Relaxed structures from a DFT study of these cases:
- tetrakis(tert-butoxo)hafnium adsorbed on a full inhibitor layer of butanal (bound by butanal → C4H7O* + ½ H2; 3.8 per nm²) on bare Ru(0001)
- the reaction Hf(OtBu)4 → C16H35HfO4* + H* (by C-H scission; Hf(OtBu)4 = tetrakis(tert-butoxo)hafnium) at a full inhibitor layer of butanal (bound by butanal → C4H7O* + ½ H2; 3.8 per nm²) on bare Ru(0001)
- the reaction Hf(OtBu)4 → Hf(OtBu)3* + OtBu* (Hf(OtBu)4 = tetrakis(tert-butoxo)hafnium) at a full inhibitor layer of butanal (bound by butanal → C4H7O* + ½ H2; 3.8 per nm²) on bare Ru(0001)
- the reaction [C4H7O]* + Hf(OtBu)4 → OtBu* + [C4H7O]Hf(OtBu)3* (Hf(OtBu)4 = tetrakis(tert-butoxo)hafnium) at a full inhibitor layer of butanal (bound by butanal → C4H7O* + ½ H2; 3.8 per nm²) on bare Ru(0001)
- tetrakis(tert-butoxo)hafnium adsorbed on a full inhibitor layer of butanal (bound by butanal → C4H7O* + ½ H2; 3.8 per nm²), less one molecule per cell, on bare Ru(0001)
- the reaction Hf(OtBu)4 → C16H35HfO4* + H* (by C-H scission; Hf(OtBu)4 = tetrakis(tert-butoxo)hafnium) at a full inhibitor layer of butanal (bound by butanal → C4H7O* + ½ H2; 3.8 per nm²), less one molecule per cell, on bare Ru(0001)
- the reaction Hf(OtBu)4 → Hf(OtBu)3* + OtBu* (Hf(OtBu)4 = tetrakis(tert-butoxo)hafnium) at a full inhibitor layer of butanal (bound by butanal → C4H7O* + ½ H2; 3.8 per nm²), less one molecule per cell, on bare Ru(0001)
- the reaction [C4H7O]* + Hf(OtBu)4 → OtBu* + [C4H7O]Hf(OtBu)3* (Hf(OtBu)4 = tetrakis(tert-butoxo)hafnium) at a full inhibitor layer of butanal (bound by butanal → C4H7O* + ½ H2; 3.8 per nm²), less one molecule per cell, on bare Ru(0001)

They can include metastable forms and reference structures, such as a clean host or a free molecule. Learned potentials proposed many of the starting structures, and made any amorphous part.

A slab (C40H78HfO10Ru100), relaxed in r2SCAN+rVV10 with the first 50 atoms held:
229
Lattice="13.485 0 0 -6.7425 11.6784 0 0 0 32.5" pbc="T T F"
Ru 0 1.557 6
Ru 2.697 1.557 6
Ru 5.394 1.557 6
Ru 8.091 1.557 6
Ru 10.788 1.557 6
Ru -1.349 3.893 6
Ru 1.348 3.893 6
Ru 4.045 3.893 6
Ru 6.742 3.893 6
Ru 9.439 3.893 6
Ru -2.697 6.229 6
Ru 0 6.229 6
Ru 2.697 6.229 6
Ru 5.394 6.229 6
Ru 8.091 6.229 6
Ru -4.046 8.564 6
Ru -1.349 8.564 6
Ru 1.348 8.564 6
Ru 4.045 8.564 6
Ru 6.742 8.564 6
Ru -5.394 10.9 6
Ru -2.697 10.9 6
Ru 0 10.9 6
Ru 2.697 10.9 6
Ru 5.394 10.9 6
Ru 1.348 0.779 8.126
Ru 4.045 0.779 8.126
Ru 6.742 0.779 8.126
Ru 9.439 0.779 8.126
Ru 12.136 0.779 8.126
Ru 0 3.114 8.126
Ru 2.697 3.114 8.126
Ru 5.394 3.114 8.126
Ru 8.091 3.114 8.126
Ru 10.788 3.114 8.126
Ru -1.349 5.45 8.126
Ru 1.348 5.45 8.126
Ru 4.045 5.45 8.126
Ru 6.742 5.45 8.126
Ru 9.439 5.45 8.126
Ru -2.697 7.786 8.126
Ru 0 7.786 8.126
Ru 2.697 7.786 8.126
Ru 5.394 7.786 8.126
Ru 8.091 7.786 8.126
Ru -4.046 10.121 8.126
Ru -1.349 10.121 8.126
Ru 1.348 10.121 8.126
Ru 4.045 10.121 8.126
Ru 6.742 10.121 8.126
Ru 0.001 1.543 10.237
Ru 2.685 1.545 10.228
Ru 10.797 1.539 10.232
Ru 5.392 1.56 10.24
Ru 8.092 1.559 10.247
Ru -1.35 3.889 10.244
Ru 1.349 3.886 10.243
Ru 9.445 3.889 10.231
Ru -0.012 6.222 10.236
Ru 8.071 6.227 10.237
Ru -4.041 8.565 10.248
Ru -1.351 8.567 10.226
Ru 6.731 8.557 10.238
Ru -5.39 10.899 10.243
Ru -2.693 10.898 10.246
Ru -0.003 10.908 10.249
Ru 2.707 10.891 10.249
Ru 4.045 3.891 10.259
Ru 6.711 3.914 10.284
Ru -2.693 6.244 10.261
Ru 2.704 6.217 10.291
Ru 5.379 6.204 10.287
Ru 1.361 8.555 10.253
Ru 4.038 8.555 10.261
Ru 5.375 10.896 10.251
Ru 1.351 0.789 12.263
Ru 6.761 0.783 12.274
Ru 12.134 0.77 12.269
Ru 2.662 3.072 12.279
Ru 5.364 3.078 12.33
Ru 10.721 3.113 12.278
Ru 8.147 3.152 12.258
Ru -1.318 5.43 12.294
Ru 1.25 5.475 12.329
Ru 9.445 5.474 12.27
Ru 0.022 7.796 12.293
Ru 2.666 7.791 12.303
Ru 5.376 7.78 12.293
Ru 8.109 7.799 12.274
Ru -4.044 10.127 12.269
Ru -1.315 10.128 12.286
Ru 1.37 10.104 12.272
Ru 6.755 10.151 12.291
Ru 9.356 0.749 12.414
Ru 3.994 0.75 12.366
Ru -0.081 3.042 12.375
Ru 6.753 5.436 12.429
Ru -2.663 7.787 12.384
Ru 4.035 10.098 12.382
Ru 3.984 5.476 12.494
H 2.645 4.637 13.291
O 9.507 3.046 14.036
O -0.079 5.235 14.063
H 7.368 1.71 14.235
H 9.153 5.731 14.18
C 8.127 6.257 14.18
C -1.332 8.574 14.212
C 9.47 1.722 14.347
O 5.132 2.639 14.304
O 8.127 7.569 14.274
H -0.36 7.979 14.295
C 5.533 9.509 14.292
O -1.214 9.885 14.302
O 6.641 10.19 14.336
C 8.227 1.017 14.368
C 4.705 1.376 14.38
C 0.176 3.932 14.357
H 5.643 8.393 14.377
C 3.326 1.035 14.463
H 2.67 1.91 14.534
C -0.818 2.954 14.511
H -1.84 3.316 14.603
C -2.522 7.895 14.606
C 4.238 10.052 14.561
H 4.818 4.919 14.727
C 7.044 5.508 14.691
C 4.065 5.702 14.684
H 5.414 0.632 14.764
H 1.153 3.758 14.798
H 4.564 6.662 14.764
H 12.493 0.831 14.88
H -3.316 8.588 14.882
H 4.276 11.083 14.91
H 10.273 1.386 15.007
H -4.834 11.178 15.043
H 6.284 6.187 15.066
H 3.502 8.132 15.063
H 2.258 9.348 15.066
H 0.58 1.484 15.187
H 7.973 3.643 15.198
H -1.768 5.95 15.179
H -3.132 10.739 15.205
H 0.543 10.926 15.186
C -0.486 1.71 15.296
C 3.301 9.167 15.338
C -3.847 11.556 15.334
C 7.994 0.026 15.48
H 1.819 7.144 15.513
C 7.236 4.327 15.603
C -2.412 6.736 15.571
H 2.707 3.48 15.682
H 6.3 3.778 15.69
H -3.399 6.303 15.732
H 2.193 11.219 15.714
H 1.094 5.583 15.792
C 3.263 5.563 16.003
C 1.896 6.237 16.111
C 3.167 4.106 16.444
H 6.568 1.299 16.538
H 4.166 3.707 16.625
C 7.49 0.747 16.734
C 2.877 0.316 16.801
C -0.841 1.85 16.776
H -0.846 7.586 16.82
H 7.736 7.645 16.842
H 6.915 9.206 16.753
C 3.507 9.339 16.841
H 11.58 2.066 16.909
C -1.87 7.218 16.92
H 2.181 1.145 16.961
C 7.694 4.78 16.991
H 8.658 5.294 16.951
O 4.123 6.201 16.957
H 3.869 0.653 17.113
H 8.232 1.467 17.092
H 4.528 9.065 17.12
H -0.28 2.67 17.232
H 1.719 6.49 17.16
H -4.864 9.13 17.193
H 3.354 10.378 17.151
H 12.876 0.93 17.318
H -2.481 8.031 17.322
C 7.657 8.628 17.306
H 2.58 4.028 17.364
H 6.974 5.463 17.447
H 2.817 8.712 17.409
H 7.293 0.032 17.537
H -4.169 11.174 17.454
H -1.867 6.405 17.65
H 7.803 3.918 17.654
H 5.882 2.752 18.459
H 0.899 8.573 18.704
Hf 4.569 6.555 18.804
C 7.271 8.497 18.776
H 4.205 2.469 18.948
O 6.078 7.741 18.861
H 6.183 10.357 18.857
H 8.538 6.779 19.108
C 5.23 2.556 19.312
H -5.601 10.505 19.335
C 7 9.867 19.391
H 0.412 7.062 19.486
H -4.19 8.322 19.537
C 8.359 7.76 19.552
O 4.975 4.896 19.669
O 3.025 7.31 19.667
C 0.768 8.077 19.668
H 2.776 9.945 19.672
H 5.522 1.605 19.763
H 7.438 4.043 20.003
H 0.005 8.617 20.231
C 5.332 3.697 20.322
C 2.09 8.042 20.432
H 6.712 9.76 20.438
H 8.052 7.62 20.59
C 2.632 9.454 20.637
C 6.762 3.839 20.835
H 3.339 3.411 21.099
H 3.595 9.415 21.149
H 1.944 10.057 21.234
H 7.092 2.929 21.339
C 4.361 3.478 21.478
H 6.826 4.671 21.539
H 1.571 6.31 21.612
C 1.913 7.334 21.772
H 4.594 2.556 22.014
H 4.416 4.313 22.178
H 2.865 7.3 22.305
H 1.184 7.853 22.397

A slab (C40H78HfO10Ru100), relaxed in r2SCAN+rVV10 with the first 50 atoms held:
229
Lattice="13.485 0 0 -6.7425 11.6784 0 0 0 32.5" pbc="T T F"
Ru 0 1.557 6
Ru 2.697 1.557 6
Ru 5.394 1.557 6
Ru 8.091 1.557 6
Ru 10.788 1.557 6
Ru -1.349 3.893 6
Ru 1.348 3.893 6
Ru 4.045 3.893 6
Ru 6.742 3.893 6
Ru 9.439 3.893 6
Ru -2.697 6.229 6
Ru 0 6.229 6
Ru 2.697 6.229 6
Ru 5.394 6.229 6
Ru 8.091 6.229 6
Ru -4.046 8.564 6
Ru -1.349 8.564 6
Ru 1.348 8.564 6
Ru 4.045 8.564 6
Ru 6.742 8.564 6
Ru -5.394 10.9 6
Ru -2.697 10.9 6
Ru 0 10.9 6
Ru 2.697 10.9 6
Ru 5.394 10.9 6
Ru 1.348 0.779 8.126
Ru 4.045 0.779 8.126
Ru 6.742 0.779 8.126
Ru 9.439 0.779 8.126
Ru 12.136 0.779 8.126
Ru 0 3.114 8.126
Ru 2.697 3.114 8.126
Ru 5.394 3.114 8.126
Ru 8.091 3.114 8.126
Ru 10.788 3.114 8.126
Ru -1.349 5.45 8.126
Ru 1.348 5.45 8.126
Ru 4.045 5.45 8.126
Ru 6.742 5.45 8.126
Ru 9.439 5.45 8.126
Ru -2.697 7.786 8.126
Ru 0 7.786 8.126
Ru 2.697 7.786 8.126
Ru 5.394 7.786 8.126
Ru 8.091 7.786 8.126
Ru -4.046 10.121 8.126
Ru -1.349 10.121 8.126
Ru 1.348 10.121 8.126
Ru 4.045 10.121 8.126
Ru 6.742 10.121 8.126
Ru 0.002 1.545 10.24
Ru 2.686 1.545 10.23
Ru 10.799 1.54 10.234
Ru 5.393 1.56 10.238
Ru 8.093 1.558 10.247
Ru -1.352 3.886 10.247
Ru 1.349 3.885 10.245
Ru 9.445 3.888 10.23
Ru -0.013 6.221 10.233
Ru 8.07 6.228 10.238
Ru -4.043 8.566 10.248
Ru -1.35 8.567 10.223
Ru 6.732 8.559 10.24
Ru -5.391 10.9 10.244
Ru -2.693 10.897 10.245
Ru -0.003 10.907 10.246
Ru 2.708 10.892 10.248
Ru 4.045 3.891 10.257
Ru 6.711 3.915 10.285
Ru -2.694 6.247 10.255
Ru 2.702 6.215 10.298
Ru 5.379 6.204 10.288
Ru 1.364 8.555 10.251
Ru 4.039 8.555 10.259
Ru 5.378 10.896 10.253
Ru 1.35 0.795 12.266
Ru 6.762 0.784 12.272
Ru 12.137 0.771 12.271
Ru 2.661 3.074 12.28
Ru 5.364 3.074 12.331
Ru 10.718 3.114 12.283
Ru 8.146 3.15 12.256
Ru -1.324 5.43 12.286
Ru 1.248 5.471 12.33
Ru 9.449 5.473 12.268
Ru 0.026 7.791 12.289
Ru 2.67 7.793 12.304
Ru 5.378 7.779 12.293
Ru 8.114 7.795 12.28
Ru -4.046 10.127 12.27
Ru -1.309 10.124 12.282
Ru 1.37 10.106 12.27
Ru 6.758 10.152 12.299
Ru 3.999 0.744 12.357
Ru 9.361 0.749 12.415
Ru -0.076 3.047 12.388
Ru 6.754 5.437 12.431
Ru -2.663 7.792 12.375
Ru 4.037 10.098 12.372
Ru 3.993 5.478 12.502
H 2.641 4.641 13.29
O 9.46 3.059 14.04
O -0.173 5.263 14.072
H 7.353 1.645 14.222
H 9.181 5.703 14.178
C 8.152 6.225 14.179
C -1.303 8.549 14.19
O 5.143 2.619 14.301
O 8.151 7.539 14.279
H -0.337 7.94 14.272
C 5.534 9.491 14.287
O -1.164 9.86 14.291
C 8.237 0.986 14.366
C 4.722 1.355 14.374
C 9.453 1.737 14.353
C 0.109 3.975 14.388
H 5.644 8.374 14.368
O 6.64 10.173 14.351
C 3.35 0.983 14.456
H 2.662 1.83 14.527
C -0.854 2.961 14.508
C 4.232 10.033 14.539
H -1.889 3.294 14.575
C -2.507 7.899 14.592
H 5.439 0.614 14.748
H 4.878 4.932 14.714
C 7.065 5.49 14.697
C 4.105 5.694 14.685
H 4.577 6.662 14.827
H 12.501 0.839 14.907
H 1.071 3.839 14.869
H -3.271 8.624 14.869
H 4.269 11.06 14.901
H 10.265 1.419 15.01
H 3.446 8.111 14.975
H -4.762 11.082 15.029
H 7.594 3.425 15.089
H -2.082 5.82 15.096
H 6.335 6.196 15.081
H 2.245 9.361 15.062
H 0.566 1.537 15.241
H 1.325 6.04 15.157
H -3.044 10.699 15.2
H 0.597 10.882 15.203
C -0.509 1.738 15.321
C 3.288 9.141 15.3
C -3.788 11.49 15.323
H 2.717 3.436 15.38
C 8.027 0.003 15.49
C 7.193 4.289 15.602
C -2.47 6.729 15.555
H 2.238 11.225 15.739
H 6.19 4.012 15.928
H -3.495 6.53 15.866
C 3.261 5.451 15.958
C 1.924 6.166 16.053
C 3.119 3.962 16.241
H 2.072 7.231 16.201
H 4.098 3.527 16.439
H 6.571 1.264 16.518
H 9.107 4.708 16.547
H -0.588 7.187 16.542
C 7.498 0.726 16.731
C 2.916 0.248 16.79
C -0.905 1.899 16.788
C 8.055 4.6 16.825
C -1.642 7.068 16.797
H 8.439 8.389 16.822
C 3.55 9.264 16.801
H 11.509 2.101 16.887
H 1.36 5.789 16.91
H 2.167 1.028 16.956
O 4.08 5.962 17.012
H 4.563 8.928 17.034
H 3.886 0.649 17.096
H 8.225 1.459 17.092
H 2.468 3.794 17.103
H 3.475 10.306 17.13
H -0.37 2.738 17.24
H 7.735 5.522 17.317
H -1.987 7.998 17.256
H 6.702 10.126 17.271
H 12.81 0.995 17.356
H 2.848 8.677 17.395
H -4.07 11.084 17.438
H 7.298 0.015 17.537
H -1.72 6.272 17.543
H 7.984 3.79 17.555
C 8.623 8.317 17.898
H 8.982 7.311 18.123
H -4.075 9.024 18.171
O 6.365 7.662 18.276
H 5.976 2.674 18.361
C 6.822 10.005 18.351
Hf 4.879 6.482 18.67
C 7.343 8.606 18.674
H -5.97 10.77 18.709
H 1.16 7.876 18.781
H 5.854 10.163 18.833
H 4.275 2.695 18.851
C 5.299 2.584 19.214
H 5.411 1.585 19.642
O 5.491 4.925 19.612
H 2.568 9.803 19.6
H 1.142 6.352 19.68
C 1.188 7.439 19.781
O 3.573 7.364 19.763
H 7.748 3.595 19.924
C 5.613 3.667 20.243
C 7.573 8.452 20.176
H 0.305 7.775 20.329
H 7.898 7.433 20.399
C 2.471 7.842 20.505
H -5.151 9.147 20.537
C 2.582 9.362 20.598
H 6.643 8.648 20.717
C 7.043 3.527 20.755
H 3.601 3.736 21.021
H 3.519 9.64 21.085
H 1.754 9.78 21.174
H 7.186 2.567 21.256
C 4.619 3.613 21.399
H 7.268 4.327 21.463
H 2.468 6.126 21.815
H 4.679 2.658 21.926
C 2.524 7.213 21.894
H 4.823 4.418 22.108
H 3.463 7.474 22.387
H 1.696 7.561 22.515

A slab (C36H71HfO9Ru100), relaxed in r2SCAN+rVV10 with the first 50 atoms held:
217
Lattice="13.485 0 0 -6.7425 11.6784 0 0 0 30" pbc="T T F"
Ru 0 1.557 6
Ru 2.697 1.557 6
Ru 5.394 1.557 6
Ru 8.091 1.557 6
Ru 10.788 1.557 6
Ru -1.349 3.893 6
Ru 1.348 3.893 6
Ru 4.045 3.893 6
Ru 6.742 3.893 6
Ru 9.439 3.893 6
Ru -2.697 6.229 6
Ru 0 6.229 6
Ru 2.697 6.229 6
Ru 5.394 6.229 6
Ru 8.091 6.229 6
Ru -4.046 8.564 6
Ru -1.349 8.564 6
Ru 1.348 8.564 6
Ru 4.045 8.564 6
Ru 6.742 8.564 6
Ru -5.394 10.9 6
Ru -2.697 10.9 6
Ru 0 10.9 6
Ru 2.697 10.9 6
Ru 5.394 10.9 6
Ru 1.348 0.779 8.126
Ru 4.045 0.779 8.126
Ru 6.742 0.779 8.126
Ru 9.439 0.779 8.126
Ru 12.136 0.779 8.126
Ru 0 3.114 8.126
Ru 2.697 3.114 8.126
Ru 5.394 3.114 8.126
Ru 8.091 3.114 8.126
Ru 10.788 3.114 8.126
Ru -1.349 5.45 8.126
Ru 1.348 5.45 8.126
Ru 4.045 5.45 8.126
Ru 6.742 5.45 8.126
Ru 9.439 5.45 8.126
Ru -2.697 7.786 8.126
Ru 0 7.786 8.126
Ru 2.697 7.786 8.126
Ru 5.394 7.786 8.126
Ru 8.091 7.786 8.126
Ru -4.046 10.121 8.126
Ru -1.349 10.121 8.126
Ru 1.348 10.121 8.126
Ru 4.045 10.121 8.126
Ru 6.742 10.121 8.126
Ru 5.395 1.564 10.245
Ru 8.094 1.562 10.248
Ru 10.8 1.55 10.231
Ru 1.347 3.893 10.238
Ru 2.692 6.23 10.246
Ru -1.353 8.562 10.227
Ru 4.049 8.556 10.249
Ru 6.746 8.563 10.232
Ru -0.002 10.898 10.24
Ru 2.704 10.892 10.245
Ru 5.384 10.896 10.245
Ru -0.007 1.563 10.258
Ru 2.697 1.556 10.253
Ru -1.35 3.885 10.264
Ru 4.053 3.872 10.268
Ru 6.73 3.887 10.284
Ru 9.441 3.879 10.251
Ru -2.705 6.242 10.255
Ru 0.001 6.218 10.253
Ru 5.392 6.239 10.257
Ru 8.084 6.226 10.263
Ru -4.045 8.561 10.267
Ru 1.361 8.551 10.252
Ru -5.398 10.901 10.25
Ru -2.698 10.901 10.259
Ru 1.337 0.762 12.272
Ru 6.755 0.765 12.266
Ru 12.128 0.76 12.279
Ru 2.671 3.101 12.292
Ru 8.149 3.141 12.32
Ru 10.729 3.105 12.318
Ru -1.38 5.437 12.273
Ru 4.055 5.445 12.295
Ru 6.733 5.43 12.299
Ru 1.337 5.454 12.321
Ru 9.427 5.471 12.28
Ru 0.029 7.762 12.306
Ru 2.689 7.797 12.285
Ru 8.091 7.765 12.319
Ru -4.042 10.126 12.285
Ru -1.306 10.1 12.295
Ru 1.391 10.093 12.272
Ru 4.033 10.107 12.284
Ru 6.742 10.134 12.322
Ru 4.008 0.75 12.392
Ru 9.399 0.72 12.384
Ru -0.023 3.081 12.376
Ru 5.39 3.064 12.364
Ru -2.691 7.765 12.387
Ru 5.391 7.776 12.364
O 9.587 2.938 14.119
C -1.251 8.424 14.139
H 3.763 5.723 14.241
H -0.244 7.828 14.191
H 7.72 7.916 14.243
C 6.694 8.455 14.192
O 5.379 2.483 14.338
H 2.155 3.341 14.338
C 1.138 3.833 14.262
O 1.145 5.145 14.344
O -1.145 9.725 14.314
O 6.726 9.762 14.348
C 4.996 1.193 14.362
C 9.729 1.617 14.383
H 6.5 5.681 14.441
C 8.611 0.748 14.453
H 7.66 1.292 14.52
H -1.609 5.641 14.488
C 5.572 7.646 14.544
H 5.768 0.45 14.61
C 3.637 0.829 14.573
H 0.995 1.112 14.625
C 0.005 3.016 14.565
H 9.321 5.485 14.602
C -2.394 7.667 14.557
H -3.291 10.358 14.591
H 3.027 1.691 14.835
H 10.662 1.338 14.88
H 1.29 10.386 14.853
H -0.843 3.571 14.967
H 4.761 8.198 15.021
H 12.807 1.04 15.086
C 4.436 5.482 15.109
C 5.746 6.242 15.051
H -3.148 8.268 15.068
C 0.222 1.659 15.189
H 4.57 4.406 15.186
C -2.214 6.296 15.155
C -3.568 11.217 15.218
H 2.959 10.766 15.251
H -4.66 11.215 15.269
C 1.939 11.166 15.282
C 9.955 5.633 15.496
H 1.645 6.957 15.771
H 10.09 4.649 15.942
H 3.804 5.826 15.935
H 6.825 3.763 16.022
H 6.201 6.254 16.052
H -1.597 6.372 16.061
H 9.377 6.262 16.179
H 5.262 10.042 16.328
H 0.621 8.231 16.46
H 2.385 8.376 16.548
C 1.551 7.669 16.593
H -1.895 10.925 16.566
C -2.984 10.988 16.612
H 7.23 0.155 16.748
C 0.636 1.75 16.657
H 7.499 9.091 16.749
C 1.502 11.428 16.723
H 1.557 2.329 16.767
H 4.695 2.739 16.837
H 7.866 2.704 16.97
C 7.288 3.63 17.001
H -3.359 10.055 17.039
H 0.803 0.757 17.08
H 0.603 5.185 17.115
H 8.907 0.474 17.204
H -0.139 2.248 17.246
H 7.972 4.459 17.191
H 3.487 0.126 17.287
H 1.51 10.509 17.313
C 5.125 10.266 17.387
H 4.068 10.167 17.645
H 5.422 11.305 17.555
H 5.62 1.53 17.734
C 5.173 2.524 17.794
C 7.42 9.334 17.81
H -0.514 6.294 17.938
C 1.557 6.94 17.935
C 0.486 5.854 17.97
H -5.621 10.318 17.969
C 6.234 3.575 18.103
O 2.816 6.306 18.098
O 5.461 8.003 18.073
O 5.598 4.839 18.178
C 5.959 9.32 18.248
H 7.989 8.6 18.387
H 4.413 2.515 18.579
Hf 4.631 6.397 18.758
H 0.577 5.273 18.89
H 0.404 8.447 19.001
C 1.361 7.926 19.084
H 2.16 8.674 19.078
H 7.384 2.32 19.449
C 6.888 3.293 19.453
H 7.629 4.062 19.681
C 5.837 9.698 19.722
H 6.218 10.706 19.899
H 1.389 7.4 20.041
H 4.791 9.662 20.035
H 6.133 3.294 20.243
H 6.401 8.996 20.341
O 4.585 6.502 20.665
H 2.377 5.536 21.731
H 3.654 4.311 21.797
C 4.358 6.335 22.052
H 2.946 7.968 22.12
C 3.303 5.248 22.233
H 6.035 4.992 22.265
H 6.43 6.696 22.534
H 4.619 8.44 22.453
C 3.869 7.665 22.616
C 5.676 5.926 22.701
H 3.089 5.081 23.29
H 3.678 7.586 23.688
H 5.555 5.785 23.776

A slab (C36H71HfO9Ru100), relaxed in r2SCAN+rVV10 with the first 50 atoms held:
217
Lattice="13.485 0 0 -6.7425 11.6784 0 0 0 30" pbc="T T F"
Ru 0 1.557 6
Ru 2.697 1.557 6
Ru 5.394 1.557 6
Ru 8.091 1.557 6
Ru 10.788 1.557 6
Ru -1.349 3.893 6
Ru 1.348 3.893 6
Ru 4.045 3.893 6
Ru 6.742 3.893 6
Ru 9.439 3.893 6
Ru -2.697 6.229 6
Ru 0 6.229 6
Ru 2.697 6.229 6
Ru 5.394 6.229 6
Ru 8.091 6.229 6
Ru -4.046 8.564 6
Ru -1.349 8.564 6
Ru 1.348 8.564 6
Ru 4.045 8.564 6
Ru 6.742 8.564 6
Ru -5.394 10.9 6
Ru -2.697 10.9 6
Ru 0 10.9 6
Ru 2.697 10.9 6
Ru 5.394 10.9 6
Ru 1.348 0.779 8.126
Ru 4.045 0.779 8.126
Ru 6.742 0.779 8.126
Ru 9.439 0.779 8.126
Ru 12.136 0.779 8.126
Ru 0 3.114 8.126
Ru 2.697 3.114 8.126
Ru 5.394 3.114 8.126
Ru 8.091 3.114 8.126
Ru 10.788 3.114 8.126
Ru -1.349 5.45 8.126
Ru 1.348 5.45 8.126
Ru 4.045 5.45 8.126
Ru 6.742 5.45 8.126
Ru 9.439 5.45 8.126
Ru -2.697 7.786 8.126
Ru 0 7.786 8.126
Ru 2.697 7.786 8.126
Ru 5.394 7.786 8.126
Ru 8.091 7.786 8.126
Ru -4.046 10.121 8.126
Ru -1.349 10.121 8.126
Ru 1.348 10.121 8.126
Ru 4.045 10.121 8.126
Ru 6.742 10.121 8.126
Ru 2.684 1.557 10.246
Ru 5.395 1.553 10.249
Ru 8.083 1.568 10.244
Ru 10.793 1.553 10.231
Ru 1.35 3.889 10.245
Ru -0.001 6.223 10.242
Ru 5.411 6.211 10.23
Ru -1.352 8.56 10.234
Ru 4.04 8.568 10.233
Ru 6.757 8.556 10.242
Ru -2.697 10.884 10.233
Ru -0.015 10.906 10.248
Ru 2.7 10.89 10.24
Ru 5.378 10.891 10.249
Ru 0 1.543 10.254
Ru -1.354 3.884 10.273
Ru 4.041 3.881 10.252
Ru 6.735 3.882 10.277
Ru 9.427 3.88 10.264
Ru -2.701 6.235 10.277
Ru 2.691 6.233 10.252
Ru 8.071 6.233 10.254
Ru -4.048 8.555 10.27
Ru 1.349 8.553 10.265
Ru -5.403 10.893 10.283
Ru 9.397 0.75 12.341
Ru 1.353 0.772 12.317
Ru 6.763 0.782 12.301
Ru 12.146 0.771 12.274
Ru 2.753 3.133 12.293
Ru 5.332 3.126 12.33
Ru 8.134 3.139 12.337
Ru 10.756 3.122 12.304
Ru -1.287 5.45 12.299
Ru 1.292 5.46 12.311
Ru 4.059 5.456 12.274
Ru 6.764 5.453 12.293
Ru 9.408 5.477 12.293
Ru 5.38 7.748 12.345
Ru 0.005 7.78 12.295
Ru 2.711 7.793 12.314
Ru 8.081 7.77 12.302
Ru -4.08 10.094 12.291
Ru -1.338 10.113 12.301
Ru 1.354 10.111 12.274
Ru 4.099 10.133 12.307
Ru 6.692 10.124 12.334
Ru 3.98 0.744 12.365
Ru -0.056 3.07 12.398
Ru -2.708 7.762 12.407
O 3.871 2.932 14.124
O 0.076 5.303 14.1
C 8.223 0.544 14.2
H 7.189 1.02 14.228
O 9.098 2.825 14.218
C 4.226 7.626 14.216
H 3.22 8.148 14.248
C -1.462 8.462 14.24
O 5.192 9.876 14.154
C 2.851 0.715 14.293
H 1.871 1.269 14.255
H 4.245 5.394 14.285
H -0.504 7.859 14.342
O -1.325 9.777 14.305
C 9.256 1.516 14.412
C 3.969 1.605 14.377
C 0.208 3.982 14.39
C 5.317 8.548 14.379
H 1.173 10.054 14.42
C -0.906 3.106 14.46
H -1.885 3.607 14.482
H 9.406 5.264 14.45
C -2.669 7.798 14.621
H -4.534 10.387 14.738
H 12.177 1.01 14.888
H 1.138 3.716 14.899
C 4.236 6.304 14.949
H -3.448 8.493 14.932
H 4.813 1.317 15.009
H 6.151 8.259 15.021
C 1.556 10.934 14.989
H 10.091 1.224 15.051
H -1.774 5.928 15.18
H 2.606 10.715 15.203
C -3.918 11.182 15.196
C -0.825 1.888 15.348
H 2.107 6.192 15.298
H -2.907 10.782 15.277
C 9.576 5.743 15.436
H 0.223 1.607 15.47
H 5.18 6.197 15.495
C -2.628 6.547 15.462
H 5.537 3.706 15.556
H 8.698 6.362 15.64
H 7.011 2.741 15.751
H 7.101 4.495 15.832
C 3.039 6.141 15.87
H -0.308 11.251 16.038
C 6.483 3.634 16.094
H 9.597 4.912 16.144
C 0.731 11.013 16.271
H 3.077 5.175 16.379
H 1.211 0.111 16.534
H -2.445 6.865 16.501
H 4.04 9.526 16.546
H 10.981 2.435 16.623
H 3.025 6.934 16.622
C -4.48 11.498 16.582
C 12.038 2.171 16.715
H 0.741 10.063 16.807
H 7.879 0.109 16.93
H 2.822 0.636 17.047
H 6.454 9.442 17.072
H -0.941 3.014 17.19
H -4.412 10.624 17.233
H 0.791 5.576 17.32
H 12.118 1.304 17.376
H 4.384 2.501 17.412
H 5.792 1.448 17.649
C 6.243 3.574 17.595
C 3.806 9.774 17.583
H 1.942 3.391 17.71
H 3.763 10.863 17.675
H 2.822 9.367 17.828
C 5.334 2.397 17.94
H 8.12 2.586 18.048
O 5.589 4.768 17.99
H 8.179 4.356 18.131
C 6.25 9.671 18.12
C 7.566 3.479 18.349
H 6.335 10.752 18.256
H -0.513 5.179 18.45
C 0.488 5.61 18.368
O 4.827 7.772 18.364
C 4.86 9.179 18.51
H 0.44 6.655 18.681
H 7.007 9.185 18.739
H 0.69 2.859 18.845
C 1.63 3.406 18.758
H 5.135 2.371 19.014
Hf 4.591 5.988 19.09
C 1.477 4.845 19.246
O 2.739 5.479 19.171
H 2.388 2.888 19.35
H 7.391 3.437 19.426
C 4.559 9.529 19.965
H 4.565 10.61 20.122
H 3.575 9.146 20.248
H 5.307 9.077 20.62
C 1.024 4.868 20.703
H 0.047 4.395 20.817
O 5.285 5.941 20.874
H 0.955 5.899 21.056
H 1.744 4.337 21.329
H 7.612 4.999 21.664
H 6.394 3.719 21.781
C 6.751 4.646 22.234
C 5.644 5.695 22.217
H 6.986 7.386 22.254
H 4.061 4.256 22.507
C 6.136 7.006 22.824
H 5.341 7.753 22.8
H 3.607 5.922 22.901
C 4.412 5.186 22.959
H 7.071 4.432 23.255
H 6.448 6.863 23.86
H 4.637 4.998 24.011
